Relaxed structures: Pnma SrGd2O4(100) on P63/mmc Al5C3N(0001)

1 cell of SrGd2O4(100) on 4 of Al5C3N(0001), with [010] along [11-20]; the film is strained by −3.7% and −3.9% in the plane and +3.4% along its normal. The learned potential PET-MAD placed the film on the substrate, for up to three pairs of terminations. DFT then relaxed up to 6 Å on each side of the interface, with the rest of the substrate held and the rest of the film rigid, and the same atoms of each slab alone.

The interface (40 Al, 24 C, 16 Gd, 8 N, 32 O and 8 Sr atoms), relaxed in r2SCAN+rVV10:
128
Lattice="3.3223 0 0 0 11.5086 0 0 0 56" pbc="T T F"
Al 3.322 -0.001 7.399
Al 1.661 2.876 7.399
Al 3.322 5.753 7.399
Al 1.661 8.63 7.399
C 3.322 1.917 7.642
C 1.661 4.794 7.642
C 3.322 7.671 7.642
C 1.661 10.549 7.642
Al 0.003 1.916 9.584
Al 1.665 4.793 9.584
Al 0.003 7.67 9.584
Al 1.665 10.547 9.584
C 1.662 2.875 10.59
C 0.001 5.753 10.59
C 1.662 8.63 10.59
C 0.001 11.507 10.59
Al 1.661 0.958 11.575
Al 0 3.835 11.575
Al 1.661 6.712 11.575
Al 0 9.589 11.575
C 1.661 0.959 13.489
C 0 3.836 13.489
C 1.661 6.713 13.489
C 0 9.591 13.489
Al 0 0 13.781
Al 1.661 2.877 13.781
Al 0 5.754 13.781
Al 1.661 8.632 13.781
N 0 0 15.771
Al 1.661 0.959 15.771
N 1.661 2.877 15.771
Al 0 3.836 15.771
N 0 5.754 15.771
Al 1.661 6.713 15.771
N 1.661 8.632 15.771
Al 0 9.591 15.771
Al 0 0 17.761
Al 1.661 2.877 17.761
Al 0 5.754 17.761
Al 1.661 8.632 17.761
C 1.661 0.959 18.053
C 0 3.836 18.053
C 1.661 6.713 18.053
C 0 9.591 18.053
Al 1.661 0.959 19.969
Al 0 3.836 19.969
Al 1.661 6.713 19.969
Al 0 9.591 19.969
C 0 0 20.96
C 1.661 2.877 20.96
C 0 5.754 20.96
C 1.661 8.632 20.96
Al 0 1.893 21.933
Al 1.661 4.829 21.946
Al 0 7.71 21.95
Al 1.661 10.508 21.994
C 0 7.721 23.824
C 0 1.91 23.859
C 1.661 4.82 23.872
C 1.661 10.529 23.922
Al 1.661 2.865 24.103
Al 0 5.88 24.203
Al 0 11.484 24.192
Al 1.662 8.571 24.325
Al 1.661 4.753 25.856
Al 0 1.924 26.024
Al 1.662 10.581 26.1
N 0 0.036 26.238
N 1.661 2.879 26.219
N 0.001 5.721 26.282
N 1.662 8.674 26.332
Al 0.001 7.766 26.727
O 0.001 7.558 28.542
Sr 1.663 5.526 28.605
O 0.002 4.018 29.596
Gd 1.663 8.437 29.98
Gd 1.663 2.451 30.159
O 1.663 10.578 30.258
O 1.663 6.318 30.878
O 0.002 1.48 31.057
O 0.002 8.599 31.619
Gd 0.002 5.138 31.722
Gd 0.002 10.888 31.709
O 1.663 3.584 32.148
O 1.663 0.156 33.188
Sr 0.002 2.117 33.507
Sr 1.663 7.941 33.481
O 0.001 5.9 33.848
O 0.003 9.369 34.769
O 1.663 2.933 35.295
Gd 1.662 5.143 35.265
Gd 1.663 10.884 35.296
O 0.002 0.556 36.028
O 1.662 7.131 36.179
Gd 0.002 2.55 36.933
O 0.001 4.758 36.902
Gd 0.002 8.32 36.901
O 1.663 9.832 37.431
O 1.663 1.887 38.329
Sr 1.662 5.518 38.707
Sr 0.001 11.271 38.687
O 0.004 7.641 39.067
O 0.002 4.082 39.968
Gd 1.663 2.568 40.495
Gd 1.665 8.307 40.461
O 1.663 10.517 40.494
O 0.001 1.382 41.222
O 1.664 6.318 41.374
Gd 0.002 5.133 42.1
O 0.003 8.691 42.099
Gd 0.003 10.899 42.132
O 1.664 3.617 42.625
O 1.663 0.077 43.51
Sr 0.003 2.2 43.881
Sr 1.663 7.854 43.863
O 0.002 5.894 44.192
O 0.002 9.367 45.201
Gd 1.664 10.918 45.625
O 1.665 2.869 45.656
Gd 1.663 5.135 45.698
O 0.003 0.532 46.383
O 1.663 7.243 46.368
O 0.002 4.764 47.061
Gd 0.002 8.304 47.113
Gd 0.002 2.632 47.294
O 1.661 9.78 47.87
O 1.664 1.671 48.552
Sr 0.005 11.438 48.795

The strained slab of Pnma SrGd2O4(100) alone (16 Gd, 32 O and 8 Sr atoms), relaxed in r2SCAN+rVV10:
56
Lattice="3.3223 0 0 0 11.5086 0 0 0 33.6" pbc="T T F"
Sr 1.665 5.652 6.613
O 0.003 7.434 6.792
O 0.003 4.006 7.507
Gd 1.665 8.383 8.083
Gd 1.665 2.509 8.304
O 1.664 10.548 8.362
O 1.665 6.252 8.949
O 0.004 1.478 9.133
Gd 0.003 5.175 9.822
O 0.003 8.567 9.786
Gd 0.003 10.867 9.793
O 1.665 3.594 10.237
O 1.665 0.167 11.289
Sr 0.004 2.106 11.61
Sr 1.665 7.956 11.6
O 0.003 5.887 11.942
O 0.004 9.375 12.875
O 1.665 2.938 13.401
Gd 1.663 5.149 13.37
Gd 1.665 10.889 13.402
O 0.004 0.562 14.134
O 1.664 7.136 14.285
Gd 0.004 2.556 15.039
O 0.003 4.764 15.007
Gd 0.003 8.325 15.006
O 1.665 9.838 15.536
O 1.664 1.893 16.435
Sr 1.663 5.524 16.812
Sr 0.003 11.277 16.792
O 0.005 7.647 17.172
O 0.003 4.087 18.073
Gd 1.664 2.574 18.601
Gd 1.666 8.312 18.567
O 1.664 10.522 18.6
O 0.003 1.388 19.328
O 1.665 6.324 19.48
Gd 0.003 5.138 20.205
O 0.005 8.696 20.205
Gd 0.004 10.905 20.238
O 1.665 3.623 20.73
O 1.665 0.083 21.616
Sr 0.005 2.205 21.987
Sr 1.665 7.86 21.968
O 0.003 5.9 22.297
O 0.003 9.373 23.306
Gd 1.665 10.924 23.73
O 1.666 2.875 23.761
Gd 1.665 5.141 23.803
O 0.004 0.538 24.488
O 1.664 7.249 24.473
O 0.004 4.77 25.167
Gd 0.004 8.31 25.218
Gd 0.004 2.638 25.399
O 1.663 9.786 25.975
O 1.665 1.677 26.658
Sr 0.007 11.443 26.9

The interface (40 Al, 24 C, 16 Gd, 8 N, 32 O and 8 Sr atoms), relaxed in r2SCAN+rVV10:
128
Lattice="3.3223 0 0 0 11.5086 0 0 0 56" pbc="T T F"
N 1.663 2.874 7.494
N 0.002 5.751 7.494
N 1.663 8.628 7.494
N 0.002 11.505 7.494
Al 1.663 0.956 7.633
Al 0.002 3.833 7.633
Al 1.663 6.71 7.633
Al 0.002 9.587 7.633
Al 1.662 2.873 9.525
Al 0.001 5.75 9.525
Al 1.662 8.628 9.525
Al 0.001 11.505 9.525
C 1.663 0.955 9.845
C 0.002 3.832 9.845
C 1.663 6.71 9.845
C 0.002 9.587 9.845
Al 1.661 0.959 11.756
Al 0 3.836 11.756
Al 1.661 6.714 11.756
Al 0 9.591 11.756
C 0 0 12.746
C 1.661 2.877 12.746
C 0 5.754 12.746
C 1.661 8.632 12.746
Al 0 1.918 13.738
Al 1.661 4.795 13.738
Al 0 7.672 13.738
Al 1.661 10.55 13.738
C 0 1.918 15.654
C 1.661 4.795 15.654
C 0 7.672 15.654
C 1.661 10.55 15.654
Al 0 0 15.945
Al 1.661 2.877 15.945
Al 0 5.754 15.945
Al 1.661 8.632 15.945
N 0 0 17.936
Al 0 1.918 17.936
N 1.661 2.877 17.936
Al 1.661 4.795 17.936
N 0 5.754 17.936
Al 0 7.672 17.936
N 1.661 8.632 17.936
Al 1.661 10.55 17.936
Al 0 0 19.926
Al 1.661 2.877 19.926
Al 0 5.754 19.926
Al 1.661 8.632 19.926
C 0 1.918 20.218
C 1.661 4.795 20.218
C 0 7.672 20.218
C 1.661 10.55 20.218
Al 0 1.965 22.123
Al 1.661 4.78 22.146
Al 0 7.617 22.123
Al 1.661 10.579 22.148
C 1.661 2.901 23.101
C 0 5.745 23.138
C 1.661 8.604 23.1
C 0 0.014 23.172
Al 1.661 1.105 24.09
Al 0 9.475 24.062
Al 0 3.833 24.223
Al 1.661 6.665 24.159
Al 0 11.476 25.808
C 1.661 0.959 26.014
C 0 9.565 25.996
C 3.322 3.831 26.13
C 1.661 6.708 26.099
Al 1.661 8.62 26.242
Al 3.322 5.737 26.381
Al 1.661 2.918 26.667
Sr 3.321 0.683 28.531
O 1.66 2.691 28.512
O 1.66 10.668 29.533
Gd 3.321 3.563 29.928
Gd 3.321 9.116 30.121
O 3.321 5.717 30.171
O 3.321 1.453 30.83
O 1.66 8.13 31.003
O 1.66 3.741 31.573
Gd 1.66 6.026 31.639
Gd 1.66 0.283 31.67
O 3.321 10.231 32.1
O 3.321 6.791 33.124
Sr 3.321 3.079 33.431
Sr 1.66 8.757 33.456
O 1.659 1.034 33.795
O 1.661 4.502 34.716
Gd 3.32 0.276 35.211
Gd 3.321 6.016 35.243
O 3.321 9.574 35.242
O 1.66 7.197 35.975
O 3.32 2.263 36.126
Gd 1.66 3.452 36.847
O 1.659 11.399 36.848
Gd 1.66 9.191 36.88
O 3.321 4.965 37.377
O 3.321 8.528 38.276
Sr 1.659 6.404 38.633
Sr 3.32 0.65 38.653
O 1.662 2.774 39.013
O 1.66 10.723 39.914
Gd 0.001 3.439 40.408
O 3.321 5.649 40.441
Gd 3.321 9.209 40.442
O 1.659 8.023 41.169
O 3.322 1.451 41.321
Gd 1.66 0.265 42.046
O 1.661 3.823 42.046
Gd 1.661 6.032 42.079
O 3.322 10.258 42.571
O 3.321 6.718 43.457
Sr 3.321 2.987 43.81
Sr 1.661 8.841 43.828
O 1.66 1.027 44.138
O 1.66 4.5 45.147
Gd 3.321 0.268 45.644
Gd 3.322 6.051 45.572
O 0 9.51 45.602
O 3.321 2.375 46.314
O 1.661 7.173 46.329
O 1.66 11.405 47.008
Gd 1.66 3.437 47.059
Gd 1.66 9.273 47.24
O 3.319 4.912 47.817
O 3.322 8.312 48.499
Sr 1.663 6.57 48.741
